Relaxed structures: Si0.78125Ge0.21875/Si0.90625Sn0.09375 on Si0.25Ge0.75(001)

Each layer is strained to the substrate's lattice, and an alloy is one quasirandom cell.

A superlattice of the two layers (Ge9Si84Sn3), relaxed in r2SCAN:
96
Lattice="7.9139 0 0 0 7.9139 0 0 0 32.5926" pbc="T T T"
Si 3.971 0.009 0.632
Ge 3.974 3.954 0.647
Si 7.9 7.913 0.646
Si 7.898 3.964 0.673
Si 1.978 0.023 1.95
Si 5.937 0.002 1.999
Si 1.96 3.94 1.995
Si 5.955 3.961 2.039
Si 1.973 1.966 3.322
Si 5.942 1.971 3.348
Ge 1.979 5.954 3.338
Si 5.936 5.948 3.359
Si 3.951 1.949 4.659
Si 0.007 1.971 4.681
Si 7.896 5.947 4.71
Si 3.976 5.968 4.703
Si 3.959 0.016 6.049
Si 7.913 0.008 6.038
Ge 3.931 3.945 6.027
Si 0.023 3.953 6.017
Si 1.968 0.024 7.375
Si 5.946 0.027 7.381
Si 1.947 3.936 7.402
Ge 5.967 3.931 7.408
Si 1.943 1.97 8.737
Si 5.969 1.944 8.763
Ge 1.968 5.946 8.761
Ge 5.944 5.972 8.789
Ge 3.954 1.946 10.092
Si 0.002 1.965 10.122
Si 3.949 5.965 10.143
Si 0.007 5.946 10.172
Si 0.005 0.009 11.494
Si 0 3.944 11.471
Ge 3.957 3.971 11.495
Si 3.952 7.899 11.505
Si 1.974 0.023 12.832
Si 1.947 3.928 12.836
Si 5.967 3.953 12.841
Si 5.939 7.912 12.833
Si 1.974 1.975 14.192
Si 5.94 1.977 14.169
Ge 1.966 5.932 14.192
Si 5.947 5.93 14.174
Si 3.97 1.981 15.511
Si 7.901 1.974 15.524
Si 3.991 5.925 15.527
Si 7.879 5.932 15.556
Si 3.979 7.912 16.842
Si 7.893 0.004 16.867
Si 3.97 3.95 16.865
Si 7.902 3.945 16.878
Si 1.988 0.001 18.14
Si 1.985 3.947 18.191
Si 5.929 3.949 18.232
Si 5.927 7.912 18.229
Si 1.994 1.943 19.505
Si 1.982 5.96 19.477
Si 5.922 1.973 19.573
Si 5.932 5.93 19.577
Si 0.03 1.95 20.844
Si 3.928 1.951 20.906
Si 0.053 5.949 20.856
Si 3.903 5.948 20.868
Si 0.142 3.937 22.123
Si 0.031 0.004 22.225
Si 3.811 3.967 22.175
Si 3.932 7.886 22.274
Sn 5.956 4.038 23.538
Si 5.963 7.835 23.54
Si 1.956 0.014 23.645
Si 1.95 3.934 23.635
Si 1.865 5.934 24.936
Si 6.067 6.061 25.037
Si 1.97 1.974 25.056
Sn 5.926 1.87 25.165
Si 0.039 5.965 26.438
Sn 3.937 5.961 26.439
Si 0.14 1.97 26.551
Si 3.804 1.962 26.567
Si 0.028 3.983 27.823
Si 3.929 3.872 27.926
Si 0.058 7.904 27.856
Si 3.903 0.093 27.973
Si 5.964 0.024 29.184
Si 5.956 3.941 29.183
Si 1.957 3.97 29.244
Si 1.95 7.91 29.29
Si 5.97 1.981 30.545
Si 5.94 5.94 30.515
Si 1.945 1.99 30.588
Si 1.972 5.931 30.596
Si 3.971 1.962 31.86
Si 7.9 1.989 31.933
Si 7.896 5.931 31.906
Si 3.974 5.958 31.879
